Relaxed surfaces of Li6Ga5N7 (R3m)

Miller indices refer to the conventional cell with roughly a = 3.3 Å, c = 57.3 Å. A slab's termination, or an adsorbate's site, needn't be the most stable one. Unless it was free, the lattice is the bulk crystal's, which may come from another functional.

A (0001) slab (5 Ga, 6 Li and 7 N atoms), relaxed in r2SCAN with the first 9 atoms held:
18
Lattice="3.2697 0 0 -1.6349 2.8317 0 0 0 31.8225" pbc="T T F"
Ga 1.635 0.944 11.402
N 1.635 0.944 13.333
Ga 0 0 13.983
Li 1.635 0.944 15.532
N 0 0 15.909
Li 0 1.888 16.531
Li 0 0 17.859
N 0 1.888 18.929
Ga 1.635 0.944 19.673
Li 0 0 7.005
N 1.635 0.944 8.07
Ga 0 1.888 8.837
N 0 1.888 10.76
N 1.635 0.944 21.592
Ga 0 1.888 22.25
Li 1.635 0.944 23.832
N 0 1.888 24.176
Li 0 0 24.934

A (11-20) slab (35 Ga, 42 Li and 49 N atoms), relaxed in r2SCAN:
126
Lattice="5.6634 0 0 1.8878 19.0905 0 0 0 23.8692" pbc="T T F"
Li 5.721 1.984 6.554
Li 2.019 4.518 6.557
Li 5.597 10.245 6.583
Li 3.638 12.794 6.597
N 1.987 2.539 6.83
N 3.664 10.802 6.83
Li 3.789 3.38 6.949
N 5.47 8.218 7.043
Li 1.862 11.643 6.95
N 2.063 19.085 7.031
Ga 1.916 0.731 7.185
N 3.693 5.409 7.226
Ga 3.727 8.994 7.16
N 5.821 16.473 7.195
N 1.952 13.666 7.254
Ga 5.258 6.414 7.35
Ga 6.053 14.666 7.415
Ga 1.822 17.291 7.351
Li 0.965 3.246 8.423
Li 4.678 11.484 8.439
N 4.802 2.576 8.48
N 6.506 10.806 8.47
Ga 4.829 0.682 8.603
Li 2.927 2.291 8.606
Ga 2.697 6.277 8.639
N 2.696 8.239 8.635
Ga 6.488 8.897 8.581
Li 2.713 10.531 8.602
N 2.955 0.003 8.657
Li 4.693 4.488 8.717
N 0.825 5.593 8.687
Li 6.616 12.719 8.734
N 4.808 13.829 8.718
Ga 2.942 14.531 8.674
N 2.945 16.499 8.723
Ga 4.796 17.143 8.687
Li 5.717 2.259 10.216
N 1.94 2.596 10.245
Li 5.593 10.476 10.207
N 3.704 10.83 10.242
N 0.077 0.024 10.292
Ga 1.962 0.673 10.29
Li 3.783 3.249 10.309
Li 1.81 4.533 10.268
N 3.686 5.595 10.337
Ga 5.556 6.359 10.336
N 5.571 8.287 10.291
Ga 3.677 8.905 10.279
Li 1.86 11.475 10.312
Li 3.834 12.766 10.278
N 5.748 16.545 10.342
Ga 1.965 17.165 10.343
N 1.951 13.837 10.351
Ga 5.749 14.605 10.356
N 2.905 0.038 11.935
Ga 4.806 0.681 11.935
Li 2.873 2.208 11.935
N 4.768 2.605 11.935
Li 0.969 3.207 11.935
Li 4.68 4.558 11.935
N 0.861 5.606 11.935
Ga 2.752 6.341 11.935
N 2.738 8.282 11.935
Ga 6.505 8.924 11.935
Li 2.777 10.441 11.935
N 6.543 10.845 11.935
Li 4.682 11.431 11.935
Li 6.631 12.792 11.935
N 4.776 13.845 11.935
Ga 2.892 14.583 11.935
N 2.924 16.535 11.935
Ga 4.796 17.183 11.935
N 3.686 5.595 13.533
Ga 5.556 6.359 13.533
N 1.951 13.837 13.519
Ga 5.749 14.605 13.513
N 5.748 16.545 13.527
Ga 1.965 17.165 13.526
N 0.077 0.024 13.577
Ga 1.962 0.673 13.579
N 1.94 2.596 13.625
Li 3.783 3.249 13.56
Li 1.81 4.533 13.602
N 5.571 8.287 13.578
Ga 3.677 8.905 13.59
N 3.704 10.83 13.627
Li 1.86 11.475 13.557
Li 3.834 12.766 13.591
Li 5.717 2.259 13.653
Li 5.593 10.476 13.662
Li 6.616 12.719 15.136
N 2.945 16.499 15.146
N 2.955 0.003 15.212
Li 4.693 4.488 15.152
N 0.825 5.593 15.182
Ga 2.697 6.277 15.23
N 2.696 8.239 15.234
N 4.808 13.829 15.152
Ga 2.942 14.531 15.195
Ga 4.796 17.143 15.182
Ga 4.829 0.682 15.267
Li 2.927 2.291 15.263
Ga 6.488 8.897 15.289
Li 2.713 10.531 15.267
N 4.802 2.576 15.39
Li 0.965 3.246 15.447
N 6.506 10.806 15.399
Li 4.678 11.484 15.43
Ga 5.258 6.414 16.519
Ga 6.053 14.666 16.454
Ga 1.822 17.291 16.518
N 3.693 5.409 16.643
N 1.952 13.666 16.615
Ga 1.916 0.731 16.684
Ga 3.727 8.994 16.709
N 5.821 16.473 16.674
N 5.47 8.218 16.827
N 2.063 19.085 16.839
Li 3.789 3.38 16.92
Li 1.862 11.643 16.919
N 1.987 2.539 17.04
N 3.664 10.802 17.04
Li 5.721 1.984 17.315
Li 2.019 4.518 17.313
Li 5.597 10.245 17.287
Li 3.638 12.794 17.272

A (10-11) slab (20 Ga, 24 Li and 28 N atoms), relaxed in r2SCAN with the first 28 atoms held:
72
Lattice="3.2697 0 0 -1.6349 19.1139 0 0 0 25.8762" pbc="T T F"
Ga 0 17.325 10.77
N 0 14.027 10.933
Li 0 11.632 11.051
Li 0 4.708 11.394
N 0 2.76 11.49
Ga 0 0.836 11.585
Li 1.635 13.005 11.929
N 1.635 11.057 12.025
Ga 1.635 9.133 12.12
N 1.635 5.823 12.284
Li 1.635 3.428 12.402
N 0 16.792 12.686
Ga 0 14.863 12.782
Li 0 10.729 12.986
N 0 8.536 13.095
Ga 0 6.612 13.19
Li 0 2.476 13.394
N 0 0.28 13.503
Ga 1.635 17.465 13.598
N 1.635 14.167 13.761
Li 1.635 11.772 13.88
Li 1.635 4.847 14.222
N 1.635 2.899 14.318
Ga 1.635 0.976 14.414
Li 0 13.145 14.757
Ga 0 9.272 14.948
N 0 11.197 14.853
N 0 5.963 15.112
N 0 16.499 7.26
Li 0 2.024 7.377
Ga 0 14.739 7.566
Li 1.635 11.403 7.923
Ga 1.635 17.301 7.86
N 0 0.056 7.952
N 1.635 13.804 8.207
Li 1.635 4.658 8.384
N 1.635 2.641 8.499
Ga 1.635 0.681 8.716
N 0 10.828 8.989
Li 0 12.809 9.073
Li 0 3.403 9.458
N 0 5.583 9.548
Ga 0 9.029 9.451
Li 1.635 10.685 10.042
Ga 1.635 14.771 10.04
N 1.635 16.66 9.959
N 1.635 8.361 10.221
Ga 1.635 6.338 10.275
Li 1.635 2.354 10.489
N 1.635 0.163 10.747
Li 0 3.615 15.191
N 1.635 16.898 15.554
Ga 1.635 14.85 15.679
Ga 1.635 6.794 15.936
N 1.635 8.695 15.909
Li 1.635 10.935 15.885
Ga 0 17.614 16.151
Li 1.635 2.726 16.315
N 1.635 0.378 16.494
N 0 14.218 16.512
Li 0 12.011 16.848
Li 0 4.973 17.083
Ga 0 1.168 17.275
N 0 3.017 17.361
Li 1.635 13.407 17.738
N 1.635 6.056 17.879
Ga 1.635 9.5 17.875
N 1.635 11.406 17.872
Li 1.635 3.691 18.366
Ga 0 7.033 18.453
N 0 8.821 18.682
Li 0 11.086 18.963

A (01-12) slab (20 Ga, 24 Li and 28 N atoms), relaxed in r2SCAN with the first 28 atoms held:
72
Lattice="3.2697 0 0 0 19.1837 0 0 0 25.1398" pbc="T T F"
Li 1.635 10.754 10.53
Li 0 2.44 10.657
N 1.635 13.14 10.766
N 0 4.826 10.893
Ga 1.635 16.426 11.091
Ga 0 8.124 11.219
N 1.635 18.348 11.281
N 0 10.042 11.408
Li 1.635 1.353 11.498
Li 0 11.983 11.6
Ga 1.635 5.474 11.905
N 1.635 7.391 12.095
Li 1.635 9.575 12.311
Ga 0 18.902 12.284
N 0 1.635 12.474
Li 0 3.576 12.666
Ga 1.635 13.695 12.718
N 1.635 15.616 12.908
Li 0 10.475 13.348
Li 1.635 2.161 13.474
N 0 12.861 13.584
N 1.635 4.548 13.71
Ga 0 16.147 13.909
Ga 1.635 7.845 14.037
N 0 18.069 14.099
N 1.635 9.763 14.226
Li 0 1.074 14.315
Li 1.635 11.704 14.418
Li 0 5.386 6.818
Li 0 11.048 7.425
Ga 1.635 14.323 7.533
N 1.635 16.11 7.477
Li 1.635 3.188 7.952
N 0 13.309 8.032
N 1.635 5.159 8.1
Ga 0 16.793 8.21
N 1.635 10.286 8.38
Li 0 1.362 8.534
Ga 1.635 8.438 8.494
N 0 18.637 8.562
Li 1.635 12.224 8.779
Ga 0 5.706 9.126
N 0 7.669 9.225
Li 0 9.958 9.4
Ga 1.635 19.095 9.427
N 1.635 1.977 9.468
Li 1.635 3.877 9.964
Ga 0 14.006 9.999
N 0 15.889 10.172
Ga 0 5.232 14.664
N 0 7.142 14.882
Ga 1.635 18.655 15.13
Li 0 9.346 15.21
N 1.635 1.312 15.362
Li 1.635 3.164 15.602
Ga 0 13.228 15.582
N 0 15.227 15.703
Li 1.635 10.299 16.315
N 1.635 12.473 16.31
Ga 1.635 15.858 16.394
N 0 4.318 16.452
Li 0 1.649 16.737
Ga 0 7.634 16.948
N 1.635 17.621 16.964
Ga 1.635 5.138 17.164
N 0 9.527 17.235
Li 0 11.523 17.42
N 1.635 6.882 17.669
Ga 0 18.414 17.75
Li 1.635 8.988 18.287
N 0 0.785 18.572
Li 1.635 1.12 19.347
